Relaxed structures from a DFT study of ring-C6 adsorbed on Si-terminated C54-TiSi2(111)

They can include metastable forms and reference structures, such as a clean host or a free molecule. Learned potentials proposed many of the starting structures, and made any amorphous part.

A slab (C6Si48Ti24), relaxed in rev-vdW-DF2 with the first 30 atoms held:
78
Lattice="11.8869 0 0 -3.2621 11.4608 0 0 0 20" pbc="T T F"
Si 0.07 2.651 6
Si 6.014 2.651 6
Si 2.945 6.471 6
Si 8.889 6.471 6
Si -0.123 10.292 6
Si 5.82 10.292 6
Si 3.042 1.896 6.934
Si 8.986 1.896 6.934
Si -0.026 5.716 6.934
Si 5.917 5.716 6.934
Si 2.849 9.536 6.934
Si 8.792 9.536 6.934
Ti 5.072 0.384 7.256
Ti 11.016 0.384 7.256
Ti 2.004 4.204 7.256
Ti 7.947 4.204 7.256
Ti -1.065 8.024 7.256
Ti 4.879 8.024 7.256
Ti -0.968 3.448 8.19
Ti 4.975 3.448 8.19
Ti 1.907 7.269 8.19
Ti 7.85 7.269 8.19
Ti -1.162 11.089 8.19
Ti 4.782 11.089 8.19
Si 1.062 1.936 8.512
Si 7.005 1.936 8.512
Si 3.937 5.757 8.512
Si 9.88 5.757 8.512
Si 0.868 9.577 8.512
Si 6.812 9.577 8.512
Si 9.918 1.201 9.425
Si 6.835 5.02 9.435
Si -2.128 8.85 9.404
Si 4.002 1.169 9.455
Si 0.978 5.042 9.453
Si 3.852 8.83 9.479
Si 8.841 3.439 9.657
Si 8.645 11.099 9.687
Si 2.936 3.456 9.75
Si -0.186 7.263 9.755
Si 5.836 7.281 9.757
Si 2.742 11.052 9.756
Si -0.052 2.691 10.517
Si 5.813 2.668 10.535
Si 2.899 6.49 10.51
Si 8.701 6.369 10.639
Si -0.278 10.324 10.723
Si 5.77 10.364 10.772
Ti 7.899 1.203 11.046
Ti 1.996 1.25 11.033
Ti -1.019 4.967 10.996
Ti 7.795 8.785 10.993
Ti 1.827 8.75 11.1
Ti 4.903 5.013 11.213
Ti 7.679 4.122 11.804
Ti 10.843 0.512 11.853
Ti 1.847 4.343 11.913
Ti -1.514 8.041 11.932
Ti 4.911 0.343 11.952
Ti 4.915 8.06 11.959
Si 9.753 2.754 12.192
Si 3.779 10.361 12.193
Si -2.218 10.707 12.249
Si 3.77 2.72 12.259
Si 7.073 6.544 12.535
Si 0.488 6.559 12.69
Si 2.899 6.663 12.843
Si 6.085 2.511 12.908
Si 0.219 2.635 12.892
Si 9.44 5.018 13.145
Si 0.592 9.798 13.126
Si 6.88 9.807 13.155
C 8.555 8.772 13.397
C 8.567 7.364 13.528
C -2.065 9.47 13.599
C 9.808 6.697 13.813
C -0.786 7.358 13.904
C -0.83 8.81 13.896

A slab (C6Si48Ti24), relaxed in rev-vdW-DF2 with the first 30 atoms held:
78
Lattice="11.8869 0 0 -3.2621 11.4608 0 0 0 20" pbc="T T F"
Si 0.07 2.651 6
Si 6.014 2.651 6
Si 2.945 6.471 6
Si 8.889 6.471 6
Si -0.123 10.292 6
Si 5.82 10.292 6
Si 3.042 1.896 6.934
Si 8.986 1.896 6.934
Si -0.026 5.716 6.934
Si 5.917 5.716 6.934
Si 2.849 9.536 6.934
Si 8.792 9.536 6.934
Ti 5.072 0.384 7.256
Ti 11.016 0.384 7.256
Ti 2.004 4.204 7.256
Ti 7.947 4.204 7.256
Ti -1.065 8.024 7.256
Ti 4.879 8.024 7.256
Ti -0.968 3.448 8.19
Ti 4.975 3.448 8.19
Ti 1.907 7.269 8.19
Ti 7.85 7.269 8.19
Ti -1.162 11.089 8.19
Ti 4.782 11.089 8.19
Si 1.062 1.936 8.512
Si 7.005 1.936 8.512
Si 3.937 5.757 8.512
Si 9.88 5.757 8.512
Si 0.868 9.577 8.512
Si 6.812 9.577 8.512
Si 9.962 1.204 9.443
Si -2.137 8.829 9.407
Si 3.805 8.831 9.444
Si 3.99 1.189 9.467
Si 0.959 5.036 9.451
Si 6.881 5.02 9.515
Si 8.872 3.437 9.715
Si -0.158 7.271 9.703
Si 2.727 11.071 9.695
Si 8.658 11.095 9.678
Si 2.929 3.443 9.78
Si 5.827 7.287 9.752
Si 5.845 2.602 10.561
Si -0.027 2.737 10.572
Si 2.842 6.541 10.625
Si 8.708 6.509 10.634
Si -0.273 10.301 10.559
Si 5.703 10.366 10.553
Ti 1.915 1.12 11.021
Ti 7.758 8.921 10.974
Ti 7.969 1.198 11.132
Ti -1.067 5.02 11.065
Ti 1.785 8.82 11.06
Ti 4.872 4.992 11.338
Ti 4.926 0.278 11.882
Ti 10.936 0.433 11.882
Ti 7.887 4.241 11.928
Ti -1.251 8.03 11.871
Ti 4.806 7.993 11.937
Ti 1.959 4.29 11.982
Si 9.891 2.725 12.187
Si 0.836 6.608 12.163
Si 3.722 10.3 12.161
Si -2.269 10.354 12.218
Si 3.498 2.173 12.622
Si 7.312 7.223 12.663
Si 6.296 2.069 12.907
Si 0.402 2.482 12.926
Si 0.061 10.053 12.923
Si 6.095 10.155 12.919
Si 9.351 6.056 13.025
C 6.329 4.92 13.138
C 5.531 3.767 13.245
C 3.515 5.137 13.233
C 5.754 6.225 13.164
C 4.325 6.338 13.165
C 4.093 3.836 13.251
Si 2.439 6.553 14.014

A slab (C6Si48Ti24), relaxed in rev-vdW-DF2 with the first 30 atoms held:
78
Lattice="11.8869 0 0 -3.2621 11.4608 0 0 0 20" pbc="T T F"
Si 0.07 2.651 6
Si 6.014 2.651 6
Si 2.945 6.471 6
Si 8.889 6.471 6
Si -0.123 10.292 6
Si 5.82 10.292 6
Si 3.042 1.896 6.934
Si 8.986 1.896 6.934
Si -0.026 5.716 6.934
Si 5.917 5.716 6.934
Si 2.849 9.536 6.934
Si 8.792 9.536 6.934
Ti 5.072 0.384 7.256
Ti 11.016 0.384 7.256
Ti 2.004 4.204 7.256
Ti 7.947 4.204 7.256
Ti -1.065 8.024 7.256
Ti 4.879 8.024 7.256
Ti -0.968 3.448 8.19
Ti 4.975 3.448 8.19
Ti 1.907 7.269 8.19
Ti 7.85 7.269 8.19
Ti -1.162 11.089 8.19
Ti 4.782 11.089 8.19
Si 1.062 1.936 8.512
Si 7.005 1.936 8.512
Si 3.937 5.757 8.512
Si 9.88 5.757 8.512
Si 0.868 9.577 8.512
Si 6.812 9.577 8.512
Si 9.918 1.199 9.425
Si 6.835 5.019 9.435
Si -2.127 8.849 9.404
Si 4.002 1.168 9.454
Si 0.978 5.042 9.453
Si 3.852 8.83 9.479
Si 8.841 3.438 9.657
Si 2.936 3.456 9.75
Si 8.647 11.099 9.688
Si -0.185 7.263 9.756
Si 5.836 7.28 9.757
Si 2.741 11.052 9.756
Si -0.052 2.69 10.518
Si 5.812 2.667 10.535
Si 2.899 6.491 10.51
Si 8.701 6.367 10.638
Si -0.279 10.323 10.723
Si 5.77 10.364 10.774
Ti 7.898 1.201 11.047
Ti 1.996 1.25 11.029
Ti -1.019 4.967 10.996
Ti 7.796 8.784 10.992
Ti 1.826 8.75 11.1
Ti 4.902 5.012 11.212
Ti 7.678 4.121 11.803
Ti 10.843 0.512 11.852
Ti 1.846 4.342 11.912
Ti -1.515 8.04 11.932
Ti 4.909 0.342 11.952
Ti 4.915 8.058 11.96
Si 9.753 2.753 12.19
Si 3.777 10.36 12.192
Si 3.769 2.719 12.259
Si -2.215 10.71 12.254
Si 7.073 6.542 12.535
Si 0.488 6.557 12.691
Si 2.898 6.661 12.842
Si 6.084 2.51 12.908
Si 0.219 2.635 12.892
Si 9.438 5.014 13.147
Si 0.592 9.796 13.127
Si 6.881 9.807 13.155
C 8.556 8.771 13.393
C 8.568 7.362 13.525
C -2.064 9.469 13.599
C 9.809 6.695 13.812
C -0.787 7.356 13.903
C -0.83 8.808 13.897
